Relaxed crystal structures

Zn3Ga9O16 (P-4m2), relaxed in r2SCAN:
{"group": "P-4m2", "cell": {"a": 5.914, "c": 8.373}, "sites": [["Ga", "1a", 0, 0, 0], ["Zn", "1c", 0.5, 0.5, 0.5], ["Zn", "2g", 0, 0.5, 0.2508], ["Ga", "4j", 0.2498, 0, 0.3766], ["Ga", "4k", 0.2532, 0.5, 0.8753], ["O", "4j", 0.2663, 0, 0.1313], ["O", "4k", 0.2248, 0.5, 0.6398], ["O", "4j", 0.2261, 0, 0.6136], ["O", "4k", 0.2728, 0.5, 0.1127]]}

Zn2Ga4O7F (R3m), relaxed in r2SCAN:
{"group": "R3m", "cell": {"a": 6.03, "c": 14.53}, "sites": [["Zn", "3a", 0, 0, 0.118], ["Zn", "3a", 0, 0, 0.8945], ["Ga", "3a", 0, 0, 0.5137], ["Ga", "9b", 0.5066, 0.4934, 0.0171], ["F", "3a", 0, 0, 0.2629], ["O", "3a", 0, 0, 0.7562], ["O", "9b", 0.1863, 0.8137, 0.0877], ["O", "9b", 0.8153, 0.1847, 0.9352]]}

In2Ga3O7 (P63/mmc), relaxed in r2SCAN:
{"group": "P6_3/mmc", "cell": {"a": 3.31, "c": 30.379}, "sites": [["In", "4f", "1/3", "2/3", 0.1504], ["Ga", "2b", 0, 0, 0.25], ["Ga", "4f", "2/3", "1/3", 0.0497], ["O", "2c", "1/3", "2/3", 0.25], ["O", "4e", 0, 0, 0.1842], ["O", "4f", "2/3", "1/3", 0.1124], ["O", "4f", "1/3", "2/3", 0.0372]]}

KGa2F6 (Fm-3m), relaxed in r2SCAN:
{"group": "Fm-3m", "cell": {"a": 7.99}, "sites": [["K", "4a", 0, 0, 0], ["Ga", "8c", 0.25, 0.25, 0.25], ["F", "24d", 0, 0.25, 0.25]]}

NH4Ga3F9 (P63mc), relaxed in r2SCAN:
{"group": "P6_3mc", "cell": {"a": 7.392, "c": 7.58}, "sites": [["Ga", "6c", 0.5009, 0.4991, 0], ["F", "6c", 0.2044, 0.7956, 0.04], ["F", "6c", 0.7953, 0.2047, 0.9648], ["F", "6c", 0.5298, 0.4702, 0.251], ["N", "2a", 0, 0, 0.2144], ["H", "2a", 0, 0, 0.3486], ["H", "6c", 0.0763, 0.9237, 0.1706]]}

InGa2SnO6 (Pnnm), relaxed in r2SCAN:
{"group": "Pnnm", "cell": {"a": 5.774, "b": 12.268, "c": 3.358}, "sites": [["In", "2a", 0, 0, 0], ["Sn", "2c", 0, 0.5, 0], ["Ga", "4g", 0.3342, 0.2513, 0], ["O", "4g", 0.0001, 0.2485, 0], ["O", "4g", 0.3389, 0.0874, 0], ["O", "4g", 0.3322, 0.4132, 0]]}

NH4Ga4F12 (I-43m), relaxed in r2SCAN:
{"group": "I-43m", "cell": {"a": 7.802}, "sites": [["N", "2a", 0, 0, 0], ["H", "8c", 0.0746, 0.0746, 0.0746], ["Ga", "8c", 0.2558, 0.2558, 0.2558], ["F", "24g", 0.2495, 0.2495, 0.0036]]}

NaGa4F12 (Im-3), relaxed in r2SCAN:
{"group": "Im-3", "cell": {"a": 7.582}, "sites": [["Na", "2a", 0, 0, 0], ["Ga", "8c", 0.25, 0.25, 0.25], ["F", "24g", 0, 0.2758, 0.2064]]}

NH4Ga4F12 (P3m1), relaxed in r2SCAN:
{"group": "P3m1", "cell": {"a": 7.355, "c": 15.037}, "sites": [["Ga", "3d", 0.5013, 0.4987, 0], ["Ga", "3d", 0.4992, 0.5008, 0.2509], ["Ga", "3d", 0.5001, 0.4999, 0.5019], ["Ga", "3d", 0.5002, 0.4998, 0.7524], ["F", "3d", 0.2076, 0.7924, 0.0203], ["F", "3d", 0.7934, 0.2066, 0.9847], ["F", "3d", 0.5296, 0.4704, 0.1261], ["F", "3d", 0.7951, 0.2049, 0.2718], ["F", "3d", 0.2047, 0.7953, 0.2334], ["F", "3d", 0.4694, 0.5306, 0.377], ["F", "3d", 0.2045, 0.7955, 0.5217], ["F", "3d", 0.7941, 0.2059, 0.4838], ["F", "3d", 0.5291, 0.4709, 0.627], ["F", "3d", 0.7927, 0.2073, 0.7673], ["F", "3d", 0.2082, 0.7918, 0.7328], ["F", "3d", 0.4703, 0.5297, 0.8763], ["N", "1a", 0, 0, 0.0926], ["H", "1a", 0, 0, 0.1602], ["H", "3d", 0.0761, 0.9239, 0.0697], ["N", "1a", 0, 0, 0.3646], ["H", "1a", 0, 0, 0.4323], ["H", "3d", 0.9237, 0.0763, 0.3422], ["N", "1a", 0, 0, 0.644], ["H", "1a", 0, 0, 0.7119], ["H", "3d", 0.0763, 0.9237, 0.6222]]}

NH4Ga3F9 (P63mc), relaxed in PBEsol:
{"group": "P6_3mc", "cell": {"a": 7.441, "c": 7.625}, "sites": [["Ga", "6c", 0.5013, 0.4987, 0], ["F", "6c", 0.2037, 0.7963, 0.0379], ["F", "6c", 0.7949, 0.2051, 0.9671], ["F", "6c", 0.5282, 0.4718, 0.2512], ["N", "2a", 0, 0, 0.1852], ["H", "2a", 0, 0, 0.3198], ["H", "6c", 0.0769, 0.9231, 0.1412]]}

In2Ga3O7 (R-3m), relaxed in r2SCAN:
{"group": "R-3m", "cell": {"a": 3.3, "c": 93.97}, "sites": [["Ga", "6c", 0, 0, 0.0206], ["O", "6c", 0, 0, 0.6834], ["O", "6c", 0, 0, 0.041], ["In", "6c", 0, 0, 0.7198], ["O", "6c", 0, 0, 0.3975], ["Ga", "6c", 0, 0, 0.4187], ["O", "6c", 0, 0, 0.7522], ["O", "6c", 0, 0, 0.4401], ["In", "6c", 0, 0, 0.7844], ["O", "6c", 0, 0, 0.1301], ["Ga", "6c", 0, 0, 0.1503], ["O", "6c", 0, 0, 0.8211]]}

In2Ga3O7 (R-3m), relaxed in r2SCAN:
{"group": "R-3m", "cell": {"a": 3.236, "c": 91.612}, "sites": [["In", "3a", 0, 0, 0], ["O", "6c", 0, 0, 0.6901], ["Ga", "6c", 0, 0, 0.3673], ["O", "6c", 0, 0, 0.044], ["Ga", "6c", 0, 0, 0.0657], ["O", "6c", 0, 0, 0.3991], ["O", "6c", 0, 0, 0.0874], ["In", "6c", 0, 0, 0.4327], ["O", "6c", 0, 0, 0.7781], ["Ga", "6c", 0, 0, 0.7997], ["O", "6c", 0, 0, 0.4664], ["O", "6c", 0, 0, 0.8213], ["In", "3b", 0, 0, 0.5]]}

In2Ga3O7 (P21/m), relaxed in r2SCAN:
{"group": "P2_1/m", "cell": {"a": 5.581, "b": 3.242, "c": 31.616, "beta": 92.45}, "sites": [["In", "2e", 0.246, 0.75, 0.0294], ["O", "2e", 0.9949, 0.75, 0.0855], ["O", "2e", 0.4619, 0.25, 0.0828], ["Ga", "2e", 0.6571, 0.75, 0.1131], ["Ga", "2e", 0.1548, 0.25, 0.1166], ["O", "2e", 0.3374, 0.75, 0.1448], ["O", "2e", 0.8232, 0.25, 0.1431], ["Ga", "2e", 0.3473, 0.75, 0.207], ["Ga", "2e", 0.8452, 0.25, 0.2069], ["O", "2e", 0.6825, 0.75, 0.2077], ["O", "2e", 0.1784, 0.25, 0.2063], ["O", "2e", 0.3597, 0.75, 0.2696], ["O", "2e", 0.8613, 0.25, 0.2699], ["In", "2e", 0.7029, 0.75, 0.3045], ["In", "2e", 0.2027, 0.25, 0.3048], ["O", "2e", 0.0451, 0.75, 0.3396], ["O", "2e", 0.545, 0.25, 0.3395], ["Ga", "2e", 0.0593, 0.75, 0.4023], ["Ga", "2e", 0.5593, 0.25, 0.4023], ["O", "2e", 0.725, 0.75, 0.4023], ["O", "2e", 0.2252, 0.25, 0.4023], ["O", "2e", 0.0753, 0.75, 0.4651], ["O", "2e", 0.5755, 0.25, 0.4651], ["In", "2e", 0.75, 0.75, 0.5]]}

In2Ga3O7 (C2/m), relaxed in r2SCAN:
{"group": "C2/m", "cell": {"a": 19.227, "b": 3.134, "c": 12.003, "beta": 128.33}, "sites": [["In", "4i", 0.0058, 0, 0.3881], ["In", "4i", 0.1978, 0, 0.8461], ["Ga", "4i", 0.0936, 0, 0.0054], ["Ga", "4i", 0.292, 0, 0.4009], ["Ga", "4i", 0.4016, 0, 0.743], ["O", "4i", 0.01, 0, 0.1794], ["O", "4i", 0.181, 0, 0.3492], ["O", "4i", 0.1991, 0, 0.672], ["O", "4i", 0.2023, 0, 0.0357], ["O", "4i", 0.3995, 0, 0.2423], ["O", "4i", 0.402, 0, 0.9073], ["O", "4i", 0.4032, 0, 0.5801]]}
